Relaxed structures: R-3m MoB2(10-11) on Fm-3m LaBi(100)

6 cells of MoB2(10-11) on 6 of LaBi(100), with [1-210] along [011]; the film is strained by +3.9% and +0.1% in the plane and −0.7% along its normal. The learned potential PET-MAD placed the film on the substrate, for up to three pairs of terminations. DFT then relaxed up to 6 Å on each side of the interface, with the rest of the substrate held and the rest of the film rigid, and the same atoms of each slab alone.

The interface (120 B, 24 Bi, 24 La and 60 Mo atoms), relaxed in r2SCAN+rVV10:
228
Lattice="9.3764 0 0 0 14.0646 0 0 0 38.4" pbc="T T F"
Bi 4.684 0.016 7.387
Bi 9.372 0.016 7.387
Bi 4.684 4.704 7.387
Bi 9.372 4.704 7.387
Bi 4.684 9.392 7.387
Bi 9.372 9.392 7.387
La 2.341 2.364 7.522
La 7.029 2.364 7.522
La 2.341 7.052 7.522
La 7.029 7.052 7.522
La 2.341 11.74 7.522
La 7.029 11.74 7.522
La 4.686 0.012 10.676
La 9.375 0.012 10.676
Bi 2.337 2.354 10.733
Bi 7.026 2.354 10.733
La 4.686 4.701 10.676
La 9.375 4.701 10.676
Bi 2.337 7.042 10.733
Bi 7.026 7.042 10.733
La 4.686 9.389 10.676
La 9.375 9.389 10.676
Bi 2.337 11.73 10.733
Bi 7.026 11.73 10.733
La 2.341 2.413 13.92
La 7.029 2.385 14.026
La 2.342 7.086 13.992
Bi 4.69 9.399 13.97
Bi 9.371 9.399 13.969
La 2.342 11.791 13.981
La 7.03 11.79 13.962
Bi -0.001 0.046 14.099
Bi 4.684 0.045 14.099
Bi 0.008 4.778 14.095
Bi 4.676 4.779 14.093
La 7.03 7.04 14.062
Bi 2.352 2.277 16.984
La 5.072 9.43 17.244
La 9.001 9.43 17.245
Bi 7.038 12.123 17.206
Bi 7.035 2.641 17.314
Bi 2.347 11.459 17.29
La 0.375 4.924 17.654
La 4.322 4.925 17.655
Bi 7.037 6.912 17.913
Bi 2.348 7.652 18.18
La 0.302 14.022 18.225
La 4.396 14.018 18.225
B 2.349 3.276 19.107
B 7.037 10.629 19.084
B 5.521 3.159 19.181
B 8.553 3.158 19.18
B 0.847 10.781 19.181
B 3.85 10.781 19.181
B 0.766 3.172 19.814
B 3.931 3.172 19.815
B 5.449 10.519 19.791
B 8.624 10.518 19.791
B 7.037 3.274 19.981
B 2.349 10.549 19.976
B 7.037 6.476 20.474
Mo 7.037 8.75 20.532
B 2.349 13.567 20.514
B 0.79 6.453 20.572
B 3.908 6.454 20.573
Mo 0.85 8.766 20.614
Mo 3.847 8.766 20.614
B 5.481 13.56 20.71
B 8.592 13.56 20.709
Mo 2.349 1.677 20.759
Mo 5.483 1.667 20.84
Mo 8.591 1.667 20.84
Mo 2.348 4.8 20.967
Mo 5.476 4.775 20.996
Mo 8.597 4.775 20.996
Mo 7.037 11.852 21.037
Mo 0.778 11.872 21.092
Mo 3.919 11.872 21.092
B 5.477 7.047 21.163
B 8.597 7.047 21.162
B 0.811 0.025 21.307
B 3.887 0.025 21.307
B 7.037 0.016 21.349
B 2.349 7.041 21.257
B 0.787 3.142 21.642
B 3.911 3.142 21.642
B 5.475 10.159 21.578
B 8.599 10.159 21.578
B 7.037 3.142 21.731
B 2.349 10.19 21.683
B 2.349 3.112 22.52
B 0.77 10.101 22.518
B 3.928 10.101 22.518
B 7.037 10.103 22.474
B 5.464 3.11 22.558
B 8.611 3.11 22.558
B 2.349 6.209 22.928
B 5.477 6.22 22.901
B 8.597 6.22 22.901
B 0.789 13.262 22.993
B 3.909 13.262 22.993
B 7.037 13.252 23.027
Mo 5.478 8.426 23.136
Mo 8.596 8.426 23.136
Mo 0.8 1.399 23.227
Mo 3.897 1.399 23.227
Mo 2.349 8.415 23.161
Mo 7.037 1.389 23.269
Mo 0.794 4.529 23.557
Mo 3.904 4.529 23.557
Mo 7.037 4.542 23.573
Mo 2.349 11.547 23.582
Mo 5.495 11.55 23.567
Mo 8.579 11.55 23.567
B 0.782 6.742 23.823
B 3.916 6.742 23.823
B 7.037 6.744 23.815
B 2.349 13.775 23.862
B 5.469 13.776 23.869
B 8.605 13.776 23.869
B 2.349 2.852 24.24
B 0.78 9.854 24.227
B 3.918 9.854 24.227
B 7.037 9.85 24.21
B 5.47 2.859 24.255
B 8.605 2.859 24.255
B 0.786 2.786 25.098
B 3.912 2.786 25.098
B 7.037 2.786 25.098
B 2.349 9.818 25.098
B 5.474 9.818 25.098
B 8.6 9.818 25.098
B 0.786 5.914 25.492
B 3.911 5.914 25.492
B 7.037 5.914 25.492
B 2.349 12.946 25.492
B 5.474 12.946 25.492
B 8.6 12.946 25.492
Mo 2.349 1.085 25.759
Mo 5.474 1.085 25.759
Mo 8.6 1.085 25.759
Mo 0.786 8.118 25.759
Mo 3.912 8.118 25.759
Mo 7.037 8.118 25.759
Mo 2.349 4.224 26.148
Mo 5.474 4.224 26.148
Mo 8.6 4.224 26.148
Mo 0.786 11.256 26.148
Mo 3.911 11.256 26.148
Mo 7.037 11.256 26.148
B 2.349 6.427 26.416
B 5.474 6.427 26.416
B 8.6 6.427 26.416
B 0.786 13.46 26.416
B 3.911 13.46 26.416
B 7.037 13.46 26.416
B 0.786 2.517 26.821
B 3.911 2.517 26.821
B 7.037 2.517 26.821
B 2.349 9.549 26.821
B 5.474 9.549 26.821
B 8.6 9.549 26.821
B 2.349 2.454 27.686
B 5.474 2.454 27.686
B 8.6 2.454 27.686
B 0.786 9.486 27.686
B 3.912 9.486 27.686
B 7.037 9.486 27.686
B 2.348 5.583 28.045
B 5.473 5.583 28.045
B 8.599 5.583 28.045
B 0.785 12.615 28.045
B 3.911 12.615 28.045
B 7.036 12.615 28.045
Mo 0.787 0.754 28.341
Mo 3.913 0.754 28.341
Mo 7.038 0.754 28.341
Mo 2.35 7.787 28.341
Mo 5.475 7.787 28.341
Mo 8.601 7.787 28.341
Mo 0.786 3.891 28.701
Mo 3.911 3.891 28.701
Mo 7.037 3.891 28.701
Mo 2.349 10.923 28.701
Mo 5.474 10.923 28.701
Mo 8.6 10.923 28.701
B 0.785 6.126 28.942
B 3.91 6.126 28.942
B 7.036 6.126 28.942
B 2.347 13.158 28.942
B 5.473 13.158 28.942
B 8.598 13.158 28.942
B 2.349 2.201 29.419
B 5.475 2.201 29.419
B 8.601 2.201 29.419
B 0.787 9.234 29.419
B 3.912 9.234 29.419
B 7.038 9.234 29.419
B 0.788 2.107 30.43
B 3.914 2.107 30.43
B 7.039 2.107 30.43
B 2.351 9.14 30.43
B 5.476 9.14 30.43
B 8.602 9.14 30.43
B 0.784 5.255 30.74
B 3.909 5.255 30.74
B 7.035 5.255 30.74
B 2.347 12.287 30.74
B 5.472 12.287 30.74
B 8.598 12.287 30.74
Mo 2.351 0.436 30.789
Mo 5.477 0.436 30.789
Mo 8.602 0.436 30.789
Mo 0.789 7.468 30.789
Mo 3.914 7.468 30.789
Mo 7.04 7.468 30.789
Mo 2.348 3.642 31.082
Mo 5.474 3.642 31.082
Mo 8.599 3.642 31.082
Mo 0.785 10.674 31.082
Mo 3.911 10.674 31.082
Mo 7.037 10.674 31.082
B 2.349 5.866 31.186
B 5.474 5.866 31.186
B 8.6 5.866 31.186
B 0.786 12.899 31.186
B 3.911 12.899 31.186
B 7.037 12.899 31.186

The strained slab of R-3m MoB2(10-11) alone (120 B and 60 Mo atoms), relaxed in r2SCAN+rVV10:
180
Lattice="9.3764 0 0 0 14.0646 0 0 0 25.6" pbc="T T F"
B 2.36 3.541 6.847
B 5.485 3.541 6.847
B 8.611 3.54 6.847
B 0.797 10.573 6.847
B 3.923 10.573 6.847
B 7.048 10.573 6.847
B 0.797 3.475 7.327
B 3.923 3.475 7.327
B 7.048 3.475 7.327
B 2.36 10.507 7.327
B 5.485 10.507 7.327
B 8.611 10.507 7.327
Mo 2.36 1.89 8.308
Mo 5.485 1.89 8.308
Mo 8.611 1.89 8.308
B 0.797 6.619 8.268
B 3.922 6.619 8.268
B 7.048 6.619 8.268
Mo 0.797 8.922 8.308
Mo 3.923 8.922 8.308
Mo 7.048 8.922 8.308
B 2.36 13.651 8.268
B 5.485 13.651 8.268
B 8.611 13.651 8.269
Mo 2.36 4.964 8.569
Mo 5.485 4.964 8.569
Mo 8.611 4.964 8.569
Mo 0.797 11.996 8.569
Mo 3.923 11.996 8.569
Mo 7.048 11.996 8.569
B 0.797 0.207 8.7
B 3.923 0.207 8.7
B 7.048 0.207 8.701
B 2.36 7.239 8.7
B 5.485 7.239 8.7
B 8.611 7.239 8.7
B 0.797 3.303 9.194
B 3.923 3.303 9.194
B 7.048 3.303 9.194
B 2.36 10.335 9.194
B 5.485 10.335 9.194
B 8.611 10.335 9.194
B 2.36 3.237 10.07
B 5.485 3.237 10.07
B 8.611 3.237 10.07
B 0.797 10.27 10.07
B 3.923 10.27 10.07
B 7.048 10.27 10.07
B 2.36 6.38 10.525
B 5.485 6.38 10.525
B 8.611 6.38 10.526
B 0.797 13.413 10.525
B 3.923 13.413 10.525
B 7.048 13.413 10.525
Mo 0.797 1.55 10.776
Mo 3.923 1.55 10.776
Mo 7.048 1.55 10.776
Mo 2.36 8.582 10.776
Mo 5.485 8.582 10.776
Mo 8.611 8.582 10.776
Mo 0.797 4.679 11.117
Mo 3.923 4.679 11.117
Mo 7.048 4.679 11.117
Mo 2.36 11.712 11.117
Mo 5.485 11.712 11.117
Mo 8.611 11.712 11.117
B 0.797 6.903 11.398
B 3.922 6.903 11.398
B 7.048 6.903 11.398
B 2.36 13.936 11.398
B 5.485 13.936 11.398
B 8.611 13.936 11.398
B 2.36 3.001 11.796
B 5.485 3.001 11.796
B 8.611 3.001 11.796
B 0.797 10.033 11.796
B 3.923 10.033 11.796
B 7.048 10.033 11.796
B 0.797 2.939 12.654
B 3.923 2.939 12.654
B 7.048 2.939 12.654
B 2.36 9.971 12.654
B 5.486 9.971 12.654
B 8.611 9.971 12.654
B 0.797 6.067 13.047
B 3.922 6.067 13.047
B 7.048 6.067 13.047
B 2.36 13.099 13.047
B 5.485 13.099 13.047
B 8.611 13.099 13.047
Mo 2.36 1.238 13.315
Mo 5.485 1.238 13.315
Mo 8.611 1.238 13.315
Mo 0.797 8.271 13.315
Mo 3.923 8.271 13.315
Mo 7.048 8.271 13.315
Mo 2.36 4.377 13.704
Mo 5.485 4.377 13.704
Mo 8.611 4.377 13.704
Mo 0.797 11.409 13.704
Mo 3.922 11.409 13.704
Mo 7.048 11.409 13.704
B 2.36 6.58 13.971
B 5.485 6.58 13.971
B 8.611 6.58 13.971
B 0.797 13.613 13.971
B 3.922 13.613 13.971
B 7.048 13.613 13.971
B 0.797 2.67 14.376
B 3.922 2.67 14.376
B 7.048 2.67 14.376
B 2.36 9.702 14.376
B 5.485 9.702 14.376
B 8.611 9.702 14.376
B 2.36 2.607 15.242
B 5.485 2.607 15.242
B 8.611 2.607 15.242
B 0.797 9.639 15.242
B 3.923 9.639 15.242
B 7.048 9.639 15.242
B 2.359 5.736 15.6
B 5.484 5.736 15.6
B 8.61 5.736 15.6
B 0.796 12.768 15.6
B 3.922 12.768 15.6
B 7.047 12.768 15.6
Mo 0.798 0.907 15.896
Mo 3.924 0.907 15.896
Mo 7.049 0.907 15.896
Mo 2.361 7.939 15.896
Mo 5.486 7.939 15.896
Mo 8.612 7.939 15.896
Mo 0.797 4.044 16.256
Mo 3.922 4.044 16.256
Mo 7.048 4.044 16.256
Mo 2.36 11.076 16.256
Mo 5.485 11.076 16.256
Mo 8.611 11.076 16.256
B 0.796 6.279 16.497
B 3.921 6.279 16.497
B 7.047 6.279 16.497
B 2.358 13.311 16.497
B 5.484 13.311 16.497
B 8.609 13.311 16.497
B 2.361 2.354 16.974
B 5.486 2.354 16.974
B 8.611 2.354 16.974
B 0.798 9.387 16.974
B 3.923 9.387 16.974
B 7.049 9.387 16.974
B 0.799 2.26 17.985
B 3.925 2.26 17.985
B 7.05 2.26 17.985
B 2.362 9.292 17.985
B 5.487 9.292 17.985
B 8.613 9.292 17.985
Mo 2.362 0.589 18.345
Mo 5.488 0.589 18.345
Mo 8.613 0.589 18.345
B 0.795 5.408 18.296
B 3.92 5.408 18.296
B 7.046 5.408 18.296
Mo 0.8 7.621 18.345
Mo 3.925 7.621 18.345
Mo 7.051 7.621 18.345
B 2.358 12.44 18.296
B 5.483 12.44 18.296
B 8.609 12.44 18.296
Mo 2.359 3.795 18.638
Mo 5.485 3.795 18.638
Mo 8.61 3.795 18.638
Mo 0.796 10.827 18.638
Mo 3.922 10.827 18.638
Mo 7.048 10.827 18.638
B 2.36 6.019 18.742
B 5.485 6.019 18.742
B 8.611 6.019 18.742
B 0.797 13.051 18.742
B 3.922 13.051 18.742
B 7.048 13.051 18.742
